Relaxed structures from a DFT study of the 180° domain wall on (010) in polar orthorhombic (Pca21) Hf0.750Zr0.250O2

They can include metastable forms and reference structures, such as a clean host or a free molecule. Learned potentials proposed many of the starting structures, and made any amorphous part.

The alloy with the wall at one place (54 Hf, 144 O and 18 Zr atoms), relaxed in r2SCAN+rVV10:
216
Lattice="5.053 5.2409 -0.0001 -5.053 5.2409 0.0005 -0.0036 0.002 45.4422" pbc="T T T"
O -1.334 1.552 -0.003
O 1.199 3.772 0.032
O -1.332 4.087 0.023
O 3.733 4.101 0.009
O -3.867 6.305 0.004
O 1.195 6.313 0.001
O -1.337 6.796 0.006
O 1.2 9.007 -0.004
Hf 0.001 2.523 1.221
Hf -2.523 5.335 1.215
Hf 2.539 5.338 1.219
Hf 0.014 7.772 1.212
O 1.728 1.893 2.24
O -0.803 5.975 2.243
O 4.262 5.969 2.245
O 1.73 7.133 2.248
O -0.856 3.374 2.835
O -3.375 4.484 2.836
O 1.683 4.487 2.833
O -0.836 8.624 2.834
Hf -2.584 2.772 3.891
Zr 2.467 2.765 3.888
Zr -0.059 5.102 3.888
Hf -0.058 10.329 3.892
O -1.304 1.42 4.88
O -3.837 6.432 4.89
O 1.23 6.452 4.894
O -1.303 6.665 4.903
O 1.227 3.832 5.267
O -1.307 4.026 5.26
O 3.76 4.039 5.261
O 1.226 9.071 5.251
Hf -0.041 2.455 6.242
Hf -2.567 5.403 6.244
Hf 2.494 5.408 6.243
Hf -0.031 7.703 6.247
O 1.777 1.923 7.228
O -0.752 5.942 7.234
O 4.312 5.938 7.234
O 1.783 7.164 7.241
O -0.744 3.311 7.94
O -3.263 4.547 7.941
O 1.793 4.547 7.937
O -0.723 8.56 7.947
Hf -2.562 2.788 8.932
Zr 2.483 2.784 8.929
Zr -0.041 5.082 8.931
Hf -0.037 10.318 8.931
O -1.296 1.402 9.905
O -3.831 6.455 9.915
O 1.241 6.466 9.911
O -1.301 6.636 9.923
O 1.232 3.844 10.319
O -1.299 4.011 10.313
O 3.76 4.035 10.301
O 1.238 9.091 10.294
Hf -0.04 2.451 11.275
Hf -2.562 5.406 11.276
Hf 2.496 5.414 11.276
Zr -0.031 7.702 11.282
O 1.79 1.926 12.256
O -0.743 5.932 12.278
O 4.327 5.932 12.265
O 1.816 7.17 12.266
O -0.723 3.312 12.985
O -3.259 4.548 12.98
O 1.795 4.559 12.981
O -0.721 8.559 12.99
Hf -2.555 2.793 13.969
Zr 2.486 2.781 13.961
Hf -0.034 5.071 13.968
Hf -0.032 10.315 13.968
O -1.29 1.403 14.936
O 1.229 6.474 14.932
O -1.293 6.633 14.948
O -3.826 6.453 14.95
O 1.224 3.842 15.339
O -1.295 4.02 15.338
O 3.77 4.019 15.338
O 1.236 9.084 15.34
Hf -0.032 2.449 16.308
Hf -2.561 5.407 16.309
Zr 2.491 5.405 16.309
Hf -0.035 7.699 16.302
O 1.795 1.928 17.3
O -0.739 5.941 17.294
O 4.33 5.943 17.303
O 1.776 7.168 17.31
O -0.736 3.311 17.999
O 1.808 4.544 18.021
O -3.249 4.551 18.014
O -0.729 8.56 18.005
Hf -2.55 2.783 18.994
Hf 2.505 2.786 18.997
Zr -0.028 5.087 18.99
Hf -0.022 10.317 18.995
O -1.287 1.411 19.983
O -3.817 6.457 19.99
O 1.244 6.454 19.999
O -1.288 6.668 19.996
O 1.249 3.814 20.371
O -1.283 4.03 20.355
O 3.769 4.048 20.355
O 1.236 9.056 20.35
Hf -0.041 2.471 21.344
Hf 2.486 5.392 21.345
Zr -2.566 5.388 21.354
Hf -0.036 7.715 21.352
O 1.66 1.849 22.442
O -0.828 6.013 22.413
O 4.204 6.01 22.4
O 1.688 7.101 22.415
O -0.766 3.357 22.991
O -3.284 4.505 23.003
O 1.765 4.516 22.998
O -0.774 8.595 22.989
Hf -2.482 2.715 24.019
Hf 2.573 2.721 24.02
Hf 0.047 5.153 24.017
Zr 0.043 10.419 24.022
O -1.305 1.482 25.245
O 1.233 3.695 25.24
O -1.29 4.179 25.237
O 3.759 4.178 25.243
O 1.223 6.391 25.243
O -1.299 6.719 25.235
O 1.239 8.928 25.242
O -3.824 6.4 25.269
Hf -0.102 7.949 26.447
Hf -0.111 2.72 26.457
Hf -2.629 5.15 26.456
Hf 2.412 5.155 26.453
O -1.832 3.352 27.484
O -4.349 4.51 27.478
O 0.703 4.509 27.492
O -1.814 8.603 27.484
O 0.752 1.862 28.063
O -1.757 6.004 28.06
O 3.268 6.009 28.067
O 0.755 7.103 28.07
Zr -0.044 0.14 29.12
Hf -0.04 5.397 29.131
Zr -2.567 7.726 29.121
Hf 2.483 7.714 29.129
O 1.202 3.837 30.133
O -1.325 4.045 30.113
O 1.202 9.046 30.132
O 3.729 4.049 30.15
O -1.338 1.417 30.492
O -3.853 6.449 30.487
O 1.201 6.45 30.496
O -1.314 6.66 30.489
Zr -0.056 2.777 31.491
Zr -2.581 5.086 31.491
Hf 2.466 5.087 31.492
Hf -0.06 8.027 31.492
O -1.884 3.318 32.486
O 3.167 3.316 32.482
O 0.652 4.555 32.487
O 0.631 9.787 32.481
O 0.669 1.921 33.193
O -1.861 5.943 33.196
O 3.189 5.944 33.185
O 0.659 7.169 33.188
Hf -0.046 0.17 34.179
Hf -0.041 5.414 34.177
Hf -2.568 7.697 34.178
Hf 2.48 7.694 34.178
O 1.22 3.846 35.147
O -1.306 4.022 35.143
O 3.745 4.021 35.15
O 1.219 9.088 35.145
O -1.31 1.4 35.546
O -3.836 6.465 35.549
O 1.217 6.468 35.547
O -1.309 6.643 35.55
Hf -0.042 2.793 36.508
Hf -2.566 5.078 36.506
Hf 2.477 5.073 36.512
Hf -0.047 8.033 36.51
O -1.862 3.322 37.496
O 3.187 3.324 37.508
O 0.654 4.55 37.503
O 0.672 9.781 37.501
O 0.648 1.937 38.209
O -1.892 5.934 38.215
O 3.165 5.938 38.206
O 0.626 7.168 38.213
Zr -0.056 0.16 39.193
Hf -0.065 5.408 39.198
Hf -2.588 7.703 39.2
Zr 2.466 7.708 39.192
O 1.2 3.832 40.189
O -1.32 4.045 40.207
O 3.722 4.031 40.194
O 1.202 9.07 40.212
O -1.332 1.427 40.572
O 1.19 6.432 40.562
O -3.852 6.451 40.568
O -1.33 6.668 40.557
Hf -0.051 2.777 41.55
Hf 2.479 5.095 41.547
Hf -2.581 5.094 41.556
Hf -0.051 8.011 41.553
O -1.756 3.407 42.637
O -4.297 4.475 42.623
O 0.781 4.458 42.627
O -1.76 8.637 42.613
O 0.653 1.884 43.196
O -1.857 5.987 43.187
O 3.191 5.977 43.196
O 0.681 7.13 43.186
Zr 2.378 2.556 44.22
Zr -0.149 5.315 44.221
Hf 4.909 5.333 44.219
Hf 2.381 7.774 44.219

The alloy with the wall at one place (54 Hf, 144 O and 18 Zr atoms), relaxed in r2SCAN+rVV10:
216
Lattice="5.053 5.2409 0.0004 -5.053 5.2409 -0.0004 0.0031 0.0004 45.4419" pbc="T T T"
O -1.271 4.095 0.004
O 3.772 4.083 0.021
O 1.242 6.304 -0.003
O 1.256 9.002 0.003
Hf 0.053 2.537 1.2
Hf -2.465 5.331 1.206
Hf 2.585 5.337 1.213
Hf 0.06 7.765 1.21
O 1.77 1.89 2.232
O -0.754 5.978 2.245
O 4.304 5.975 2.232
O 1.78 7.132 2.241
O -0.801 3.38 2.823
O -3.317 4.478 2.824
O 1.711 4.484 2.813
O -0.801 8.625 2.819
Hf -2.533 2.772 3.88
Zr 2.519 2.759 3.877
Hf -0.005 5.096 3.88
Zr -0.01 10.339 3.88
O -1.263 1.426 4.886
O -3.777 6.439 4.891
O 1.275 6.439 4.88
O -1.239 6.664 4.887
O 1.277 3.842 5.244
O -1.251 4.039 5.228
O 1.277 9.054 5.246
O 3.804 4.034 5.264
Zr 0.005 2.469 6.248
Hf 2.534 5.406 6.24
Hf 0.012 7.699 6.242
Zr -2.517 5.394 6.25
O 1.836 1.927 7.243
O -0.679 5.939 7.237
O 4.35 5.932 7.24
O 1.835 7.169 7.233
O -0.724 3.326 7.945
O 1.814 4.541 7.936
O -0.703 8.557 7.944
O -3.241 4.544 7.954
Hf -2.539 2.787 8.935
Hf 2.527 2.793 8.928
Hf -0.003 5.074 8.931
Hf -0.008 10.314 8.932
O -1.27 1.4 9.9
O -3.796 6.466 9.902
O 1.257 6.464 9.898
O -1.269 6.638 9.9
O 1.261 3.845 10.298
O -1.266 4.018 10.302
O 3.785 4.021 10.301
O 1.258 9.084 10.306
Hf -0.002 2.455 11.261
Hf -2.529 5.413 11.263
Hf 2.517 5.409 11.263
Hf -0.009 7.692 11.265
O 1.817 1.923 12.261
O -0.705 5.936 12.257
O 4.332 5.946 12.255
O 1.81 7.163 12.251
O -0.674 3.317 12.967
O -3.214 4.55 12.961
O 1.841 4.551 12.969
O -0.698 8.55 12.962
Zr -2.516 2.78 13.946
Zr 0.006 10.327 13.947
Hf 2.537 2.783 13.953
Hf 0.014 5.078 13.952
O -3.772 6.456 14.947
O -1.25 6.654 14.943
O -1.252 1.416 14.966
O 1.27 6.441 14.961
O 1.279 3.818 15.312
O 3.801 4.034 15.321
O -1.241 4.054 15.317
O 1.281 9.06 15.326
Hf 0 2.475 16.306
Hf -2.53 5.391 16.3
Hf 2.531 5.392 16.31
Hf 0 7.709 16.303
O 1.708 1.849 17.367
O -0.832 6.028 17.381
O 4.245 6.011 17.377
O 1.705 7.079 17.391
O -0.731 3.356 17.94
O -3.242 4.509 17.95
O 1.807 4.499 17.941
O -0.703 8.603 17.95
Hf -2.43 2.712 18.973
Hf -4.958 5.153 18.973
Zr 0.1 5.171 18.974
Zr -2.428 7.93 18.974
O -1.245 1.476 20.193
O 1.294 3.687 20.202
O -1.239 4.17 20.196
O 3.823 4.177 20.199
O -3.777 6.382 20.204
O 1.288 6.396 20.219
O -1.244 6.711 20.229
O 1.291 8.931 20.194
Hf -0.057 2.711 21.407
Hf -2.582 5.146 21.414
Hf 2.481 5.148 21.411
Hf -0.044 7.959 21.417
O -1.774 3.35 22.444
O -4.305 4.515 22.441
O 0.76 4.508 22.439
O -1.771 8.591 22.435
O 0.793 1.859 23.028
O -1.726 5.996 23.028
O 3.332 5.999 23.032
O 0.813 7.109 23.031
Hf 0.015 0.154 24.086
Zr 0.016 5.381 24.085
Zr -2.51 7.718 24.083
Hf 2.54 7.711 24.087
O 1.26 3.818 25.099
O -1.273 4.032 25.09
O 3.794 4.052 25.084
O 1.26 9.062 25.076
O -1.269 1.413 25.447
O -3.804 6.445 25.455
O 1.264 6.457 25.456
O -1.27 6.651 25.462
Hf -0.011 2.779 26.442
Hf -2.539 5.075 26.439
Hf 2.526 5.081 26.439
Hf -0.002 8.029 26.439
O -1.824 3.32 27.438
O -4.357 4.547 27.43
O 0.713 4.539 27.43
O -1.821 8.56 27.422
O 0.681 1.924 28.142
O -1.838 5.935 28.132
O 3.223 5.938 28.138
O 0.702 7.173 28.136
Hf -0.004 0.17 29.131
Zr -0.003 5.398 29.122
Zr -2.529 7.701 29.124
Hf 2.523 7.693 29.129
O 1.253 3.837 30.125
O -1.277 4.01 30.112
O 3.782 4.035 30.105
O 1.259 9.09 30.095
O -1.275 1.399 30.501
O -3.809 6.458 30.509
O 1.262 6.462 30.497
O -1.28 6.632 30.504
Hf -0.014 2.787 31.475
Hf -2.536 5.073 31.47
Hf 2.517 5.074 31.474
Zr 0 8.026 31.474
O -1.845 3.31 32.46
O 0.687 4.549 32.467
O -4.356 4.554 32.468
O -1.846 8.559 32.453
O 0.672 1.925 33.179
O -1.831 5.928 33.172
O 3.21 5.93 33.181
O 0.688 7.17 33.187
Hf -0.009 0.173 34.161
Hf -0.01 5.406 34.166
Zr -2.533 7.697 34.159
Hf 2.518 7.696 34.162
O 1.244 3.845 35.138
O -1.277 4.019 35.136
O 3.79 4.02 35.138
O 1.256 9.085 35.137
O -1.271 1.41 35.526
O -3.807 6.458 35.539
O 1.248 6.47 35.528
O -1.273 6.631 35.545
Hf -0.011 2.788 36.501
Hf -2.539 5.071 36.502
Zr 2.526 5.083 36.507
Hf -0.006 8.031 36.501
O -1.831 3.319 37.501
O -4.363 4.545 37.495
O 0.689 4.537 37.493
O -1.823 8.552 37.502
O 0.68 1.928 38.203
O -1.858 5.936 38.208
O 3.216 5.935 38.219
O 0.702 7.166 38.193
Hf -0.017 0.161 39.191
Zr -0.017 5.401 39.185
Hf -2.55 7.697 39.186
Hf 2.511 7.7 39.196
O 1.252 3.822 40.196
O -1.283 4.02 40.191
O 3.772 4.035 40.191
O 1.239 9.065 40.175
O -3.816 6.441 40.54
O -1.284 1.418 40.562
O 1.246 6.446 40.56
O -1.285 6.678 40.551
Hf -0.003 2.768 41.545
Zr -2.525 5.1 41.55
Hf 2.522 5.087 41.543
Hf -0.002 8.012 41.54
O -1.713 3.381 42.626
O -4.253 4.463 42.603
O 0.797 4.476 42.606
O -1.716 8.636 42.625
O 0.745 1.881 43.173
O -1.796 5.969 43.2
O 3.233 5.975 43.193
O 0.715 7.129 43.194
Hf -0.078 5.324 44.218
Zr 4.96 5.311 44.214
Hf -2.612 7.767 44.216
Hf 2.435 7.766 44.212
O -1.287 1.557 45.436
O 1.249 3.766 45.421
O -3.808 6.309 45.434
O -1.278 6.79 45.436

The alloy with the wall at one place (54 Hf, 144 O and 18 Zr atoms), relaxed in r2SCAN+rVV10:
216
Lattice="5.053 5.2409 0 -5.053 5.2409 0 0.0068 0.0005 45.4419" pbc="T T T"
O -1.273 4.093 0.003
O 3.769 4.08 0.019
O 1.241 6.301 -0.003
O 1.253 8.999 0.002
Hf 0.052 2.534 1.201
Hf -2.467 5.327 1.206
Hf 2.583 5.334 1.213
Hf 0.059 7.762 1.21
O 1.766 1.884 2.233
O -0.757 5.976 2.247
O 4.301 5.973 2.233
O 1.777 7.127 2.242
O -0.804 3.378 2.821
O -3.32 4.473 2.823
O 1.707 4.478 2.81
O -0.804 8.623 2.817
Hf -2.533 2.767 3.88
Zr 2.519 2.754 3.877
Hf -0.005 5.093 3.88
Zr -0.01 10.336 3.88
O -1.262 1.424 4.888
O -3.776 6.433 4.894
O 1.275 6.433 4.882
O -1.239 6.661 4.889
O 1.278 3.834 5.242
O -1.25 4.037 5.227
O 1.277 9.047 5.244
O 3.805 4.033 5.262
Hf 2.533 5.4 6.242
Hf 0.012 7.697 6.244
Zr 0.005 2.466 6.25
Zr -2.517 5.388 6.252
O -0.688 5.941 7.244
O 4.339 5.935 7.249
O 1.826 7.16 7.239
O 1.825 1.916 7.254
O -0.728 3.326 7.94
O -3.243 4.535 7.949
O 1.809 4.531 7.929
O -0.706 8.558 7.939
Hf -2.529 2.775 8.934
Hf 2.537 2.784 8.927
Hf 0.005 5.075 8.93
Hf 0.002 10.317 8.931
O -1.259 1.412 9.925
O -3.787 6.446 9.93
O 1.268 6.442 9.915
O -1.26 6.649 9.919
O 1.27 3.814 10.289
O -1.257 4.036 10.295
O 3.794 4.044 10.287
O 1.268 9.056 10.294
Hf -0.007 2.468 11.277
Hf -2.531 5.389 11.276
Hf 2.512 5.388 11.277
Hf -0.012 7.706 11.276
O -0.811 6.002 12.34
O 1.704 7.091 12.33
O 1.698 1.835 12.365
O 4.212 6.024 12.356
O -0.707 3.353 12.931
O -3.245 4.498 12.918
O 1.801 4.508 12.922
O -0.736 8.591 12.909
Zr -2.437 2.684 13.945
Hf 2.614 2.713 13.947
Hf 0.08 5.149 13.95
Zr -4.953 5.168 13.942
O -1.256 1.468 15.213
O 1.281 3.691 15.166
O -1.242 4.172 15.179
O 3.81 4.17 15.161
O -3.773 6.396 15.191
O 1.271 6.379 15.169
O -1.248 6.714 15.156
O 1.287 8.923 15.174
Hf -0.057 2.72 16.392
Hf -2.593 5.138 16.39
Hf 2.478 5.154 16.379
Hf -0.061 7.947 16.379
O -1.775 3.356 17.426
O -4.318 4.514 17.41
O 0.759 4.509 17.412
O -1.782 8.589 17.398
O 0.785 1.861 18.01
O -1.722 6.006 17.986
O 3.32 5.993 18.014
O 0.812 7.109 17.992
Hf 0.009 0.153 19.059
Zr 0.012 5.383 19.055
Zr -2.514 7.72 19.055
Hf 2.536 7.709 19.061
O 1.256 9.062 20.047
O 1.257 3.82 20.07
O -1.277 4.033 20.062
O 3.789 4.05 20.055
O -1.273 1.412 20.424
O -3.805 6.445 20.428
O 1.259 6.457 20.425
O -1.274 6.651 20.43
Hf -0.014 2.781 21.414
Hf -2.541 5.075 21.411
Hf 2.522 5.081 21.412
Hf -0.005 8.028 21.409
O -1.829 3.318 22.408
O -4.359 4.546 22.401
O 0.707 4.542 22.401
O -1.824 8.559 22.393
O 0.68 1.924 23.112
O -1.838 5.934 23.106
O 3.219 5.935 23.113
O 0.701 7.173 23.106
Hf -0.004 0.17 24.099
Zr -0.001 5.402 24.098
Zr -2.526 7.7 24.097
Hf 2.521 7.694 24.1
O 1.256 3.841 25.089
O -1.277 4.011 25.081
O 3.789 4.029 25.076
O 1.255 9.085 25.068
O -1.274 1.399 25.468
O -3.808 6.459 25.476
O 1.259 6.472 25.477
O -1.275 6.637 25.483
Hf -0.013 2.785 26.44
Hf -2.541 5.069 26.439
Hf 2.524 5.075 26.439
Hf -0.005 8.035 26.439
O -1.837 3.316 27.433
O 0.699 4.544 27.425
O -4.37 4.551 27.426
O -1.833 8.556 27.418
O 0.664 1.93 28.149
O -1.855 5.929 28.14
O 3.206 5.932 28.145
O 0.684 7.179 28.144
Hf -0.013 0.172 29.132
Zr -0.011 5.4 29.124
Zr -2.537 7.699 29.126
Hf 2.515 7.692 29.13
O 1.247 3.84 30.124
O -1.283 4.008 30.111
O 3.776 4.033 30.104
O 1.253 9.092 30.093
O -1.281 1.398 30.503
O -3.815 6.459 30.511
O 1.256 6.463 30.499
O -1.286 6.631 30.506
Hf -0.02 2.788 31.475
Hf -2.542 5.072 31.47
Hf 2.511 5.074 31.474
Zr -0.006 8.027 31.474
O -1.851 3.31 32.46
O 3.2 3.318 32.453
O 0.68 4.549 32.466
O -4.362 4.554 32.467
O 0.666 1.926 33.179
O -1.837 5.927 33.173
O 3.204 5.929 33.181
O 0.681 7.17 33.188
Hf -0.014 0.173 34.162
Hf -0.016 5.406 34.166
Zr -2.538 7.696 34.16
Hf 2.512 7.695 34.162
O 1.239 3.845 35.138
O -1.282 4.018 35.136
O 3.785 4.019 35.138
O 1.251 9.085 35.136
O -1.276 1.409 35.526
O -3.812 6.458 35.539
O 1.244 6.469 35.528
O -1.278 6.63 35.545
Hf -0.015 2.787 36.502
Hf -2.544 5.07 36.503
Zr 2.521 5.082 36.507
Hf -0.01 8.03 36.502
O -1.836 3.318 37.5
O -4.368 4.544 37.495
O 0.685 4.536 37.493
O -1.828 8.551 37.502
O 0.676 1.927 38.202
O -1.862 5.935 38.207
O 3.212 5.934 38.218
O 0.698 7.165 38.193
Hf -0.021 0.16 39.191
Zr -0.021 5.4 39.185
Hf -2.554 7.696 39.187
Hf 2.507 7.699 39.196
O 1.248 3.821 40.195
O -1.287 4.019 40.191
O 3.768 4.033 40.191
O 1.235 9.063 40.175
O -3.819 6.439 40.54
O -1.287 1.417 40.561
O 1.243 6.445 40.56
O -1.288 6.676 40.551
Hf -0.006 2.766 41.546
Hf 2.518 5.085 41.543
Hf -0.006 8.01 41.541
Zr -2.529 5.099 41.55
O -1.717 3.378 42.625
O -4.257 4.461 42.603
O 0.794 4.474 42.605
O -1.719 8.634 42.625
O 0.742 1.878 43.173
O -1.798 5.967 43.2
O 3.231 5.973 43.193
O 0.713 7.127 43.194
Hf 2.439 2.523 44.217
Hf -0.08 5.321 44.218
Zr 4.957 5.309 44.214
Hf 2.433 7.763 44.212
O -1.285 1.555 45.437
O 1.25 3.762 45.42
O -3.805 6.306 45.434
O -1.276 6.787 45.437

The alloy with the wall at one place (54 Hf, 144 O and 18 Zr atoms), relaxed in r2SCAN+rVV10:
216
Lattice="5.053 5.2409 0 -5.053 5.2409 0 0.0068 0.0005 45.4419" pbc="T T T"
O -1.333 1.557 0.005
O -1.314 4.095 0.015
O 3.728 4.083 0.031
O -3.854 6.308 0.002
O 1.198 6.304 0.007
O -1.325 6.79 0.005
O 1.212 9.001 0.012
Hf 0.009 2.537 1.21
Hf -2.51 5.33 1.216
Hf 2.54 5.337 1.223
Hf 0.016 7.766 1.22
O 1.724 1.889 2.242
O 4.258 5.976 2.242
O -0.801 5.978 2.256
O 1.734 7.131 2.252
O -0.849 3.381 2.832
O -3.365 4.478 2.834
O 1.662 4.483 2.822
O -0.849 8.626 2.828
Hf -2.58 2.772 3.89
Zr 2.471 2.759 3.887
Hf -0.053 5.096 3.89
Zr -0.058 10.338 3.89
O -1.312 1.425 4.896
O -3.826 6.439 4.901
O 1.226 6.439 4.89
O -1.289 6.663 4.897
O -1.299 4.038 5.238
O 1.229 3.841 5.253
O 3.755 4.034 5.274
O 1.228 9.053 5.255
Zr -0.045 2.468 6.258
Zr -2.567 5.394 6.26
Hf 2.484 5.406 6.251
Hf -0.038 7.699 6.252
O -0.728 5.938 7.246
O 4.301 5.931 7.249
O 1.785 7.169 7.242
O 1.787 1.927 7.252
O 1.763 4.542 7.946
O -0.775 3.325 7.955
O -3.293 4.545 7.965
O -0.754 8.555 7.955
Hf -2.592 2.787 8.945
Hf 2.473 2.794 8.938
Hf -0.057 5.072 8.942
Hf -0.062 10.313 8.942
O -1.324 1.397 9.908
O -3.85 6.467 9.91
O 1.203 6.465 9.906
O -1.323 6.636 9.908
O 1.207 3.847 10.309
O -1.32 4.015 10.313
O 3.731 4.018 10.312
O 1.204 9.086 10.317
Hf -0.055 2.453 11.27
Hf -2.582 5.414 11.272
Hf 2.464 5.41 11.272
Hf -0.063 7.689 11.273
O 1.773 1.929 12.262
O -0.748 5.929 12.258
O 4.289 5.939 12.256
O 1.767 7.169 12.252
O -0.726 3.311 12.982
O -3.265 4.555 12.976
O 1.788 4.556 12.984
O -0.75 8.544 12.977
Zr -2.582 2.786 13.957
Hf 2.471 2.789 13.964
Hf -0.052 5.071 13.964
Zr -0.06 10.32 13.958
O -3.837 6.471 14.936
O 1.206 6.457 14.945
O -1.315 6.637 14.929
O -1.316 1.4 14.953
O 1.214 3.843 15.334
O -1.307 4.027 15.338
O 3.736 4.01 15.341
O 1.215 9.086 15.345
Hf -0.052 2.455 16.303
Hf -2.582 5.408 16.298
Hf 2.478 5.411 16.305
Hf -0.052 7.692 16.299
O 1.766 1.923 17.288
O -0.771 5.947 17.294
O 4.301 5.937 17.297
O 1.764 7.158 17.304
O -0.747 3.31 18
O -3.261 4.55 18.005
O 1.79 4.548 17.999
O -0.724 8.557 18.005
Hf -2.564 2.785 18.988
Zr 2.487 2.777 18.988
Zr -0.04 5.088 18.988
Hf -0.035 10.316 18.988
O -1.3 1.414 19.98
O -3.832 6.439 19.988
O 1.234 6.457 19.999
O -1.298 6.657 20.006
O 1.232 3.821 20.362
O -1.301 4.04 20.355
O 3.765 4.049 20.358
O 1.232 9.058 20.352
Hf -0.053 2.468 21.34
Hf -2.58 5.39 21.344
Hf 2.485 5.392 21.344
Hf -0.043 7.715 21.347
O 1.658 1.849 22.404
O -0.88 6.028 22.425
O 4.197 6.012 22.411
O 1.658 7.081 22.432
O -0.78 3.355 22.976
O -3.296 4.508 22.987
O 1.764 4.503 22.983
O -0.753 8.605 22.991
Hf -2.478 2.713 24.012
Zr 2.575 2.689 24.011
Zr 0.054 5.17 24.012
Hf 0.043 10.395 24.013
O -1.294 1.475 25.227
O 1.245 3.685 25.241
O -1.287 4.169 25.235
O 3.773 4.178 25.238
O -3.828 6.381 25.244
O 1.241 8.931 25.231
O 1.238 6.396 25.261
O -1.295 6.712 25.267
Hf -0.105 2.708 26.445
Hf -2.631 5.145 26.452
Hf 2.432 5.148 26.451
Hf -0.093 7.959 26.456
O -1.819 3.352 27.483
O 3.235 3.351 27.476
O 0.715 4.503 27.48
O 0.701 9.754 27.481
O 0.745 1.858 28.068
O -1.772 5.998 28.062
O 3.288 6.002 28.066
O 0.767 7.107 28.068
Hf -0.033 0.153 29.128
Zr -0.034 5.378 29.12
Zr -2.561 7.72 29.122
Hf 2.495 7.71 29.125
O 1.21 3.815 30.145
O -1.32 4.031 30.131
O 3.739 4.057 30.123
O 1.217 9.067 30.113
O -1.316 1.414 30.489
O -3.852 6.443 30.499
O 1.221 6.447 30.485
O -1.323 6.646 30.493
Hf -0.058 2.781 31.487
Hf -2.579 5.078 31.481
Hf 2.474 5.08 31.484
Zr -0.043 8.019 31.484
O -1.877 3.315 32.475
O 3.175 3.323 32.467
O 0.654 4.544 32.481
O 0.665 9.79 32.482
O 0.646 1.919 33.181
O -1.857 5.934 33.174
O 3.184 5.936 33.182
O 0.662 7.164 33.189
Hf -0.044 0.171 34.169
Hf -0.046 5.405 34.174
Zr -2.569 7.699 34.168
Hf 2.482 7.697 34.17
O 1.207 3.843 35.15
O -1.314 4.021 35.147
O 3.753 4.022 35.149
O 1.219 9.083 35.148
O -1.308 1.411 35.533
O -3.844 6.457 35.547
O 1.211 6.468 35.536
O -1.31 6.633 35.552
Hf -0.048 2.787 36.511
Hf -2.577 5.072 36.513
Zr 2.488 5.084 36.517
Hf -0.043 8.03 36.511
O -1.867 3.319 37.511
O 3.193 3.312 37.513
O 0.653 4.537 37.504
O 0.653 9.785 37.506
O 0.644 1.927 38.212
O -1.894 5.937 38.217
O 3.18 5.936 38.227
O 0.666 7.166 38.202
Hf -0.055 0.161 39.201
Zr -0.055 5.401 39.194
Hf -2.588 7.697 39.197
Hf 2.473 7.701 39.206
O 1.213 3.822 40.206
O -1.322 4.021 40.202
O 3.733 4.035 40.201
O 1.2 9.065 40.185
O -1.323 1.418 40.572
O -3.855 6.441 40.551
O 1.208 6.447 40.571
O -1.324 6.678 40.561
Hf -0.043 2.768 41.555
Zr -2.565 5.1 41.56
Hf 2.482 5.087 41.553
Hf -0.042 8.012 41.55
O -1.754 3.38 42.636
O -4.294 4.463 42.614
O 0.756 4.476 42.616
O -1.757 8.636 42.635
O 0.702 1.88 43.183
O -1.839 5.969 43.21
O 3.191 5.976 43.203
O 0.673 7.129 43.204
Hf 2.398 2.526 44.226
Hf -0.12 5.323 44.228
Zr 4.917 5.311 44.224
Hf 2.393 7.766 44.221
O 1.209 3.766 45.431
